Cu2Ga4P2SeS3 (C2)

This crystal was built from CuIn2PSe2 (I-4m2; itself a constructed crystal) by replacing In by Ga, then replacing 75% of the Se by S in an ordered pattern.

Our DFT code relaxed the cell in HSE06, with our DFT code's soft PAW datasets, plane waves to 420 eV, Gaussian smearing of 0.02 eV, and energies, forces and stresses corrected to twice the k-points along each axis by r2SCAN's change. A copy was also relaxed with r2SCAN (our DFT code) and the machine-learned potential PET-OMAD-S.

Computing times, on virtual CPUs of a shared AMD EPYC server
Method | k-points | One run
HSE06 (our DFT code) | 3×3×3 | 74 s on 2 CPUs
r2SCAN (our DFT code) | 5×5×5 | 2.5 min on 1 CPU
r2SCAN+D3(BJ)-ATM (our DFT code) | 5×5×5 | 78 s on 1 CPU
DD-RSH-CAM (our DFT code) | 3×3×3 | 77 s on 2 CPUs
PET-OMAD-S | n/a | under 1 s on 1 CPU
One run is the wall time to compute the 12-atom cell from scratch, at fixed geometry with those k-points, plus any analysis of its bands, orbitals and charges, which differs between methods. One run of DD-RSH-CAM (our DFT code) leaves out the run for its permittivity. Semilocal runs correct the energies, forces and stresses of HSE06 (our DFT code) for a coarse k-mesh, and a single run's time leaves them out.

The formation energy's elemental references include orthorhombic P and the S8 molecule. The HSE06 k-mesh is coarse, which can put its gap about 0.05 eV off.

data_Cu2Ga4P2SeS3
_symmetry_space_group_name_H-M 'C2'
_symmetry_Int_Tables_number 5
_cell_length_a 5.4
_cell_length_b 16.426
_cell_length_c 5.4
_cell_angle_alpha 90
_cell_angle_beta 90.28
_cell_angle_gamma 90
loop_
_atom_site_label
_atom_site_fract_x
_atom_site_fract_y
_atom_site_fract_z
P1 0 0.9976 0.5
P2 0 0.4985 0
Cu1 0.2638 0.2541 0.2655
S1 0 0.334 0.5
S2 0 0.8328 0
S3 0 0.6648 0.5
Se1 0 0.1699 0
Ga1 0.254 0.0818 0.7451
Ga2 0.2498 0.9152 0.2473

At 0 K, PBEsol in our DFT code finds no imaginary vibration at the zone centre.

Property | Method and value
Band gap (eV) | HSE06 gives 1.48, r2SCAN gives 0.73
Formation energy (eV/atom) | HSE06 gives −0.630, r2SCAN gives −0.620, PET-OMAD-S gives −0.513
Volume per atom (Å³) | HSE06 gives 19.96, r2SCAN gives 19.67, PET-OMAD-S gives 19.38
Bulk modulus (GPa) | HSE06 gives 79, r2SCAN gives 83, PET-OMAD-S gives 79

In HSE06 the gap is direct in this ordered cell. PBEsol in our DFT code disagrees on the band gap, giving 0.35 eV. Local-orbital PBEsol in the program CP2K has no result, as it failed a test of convergence.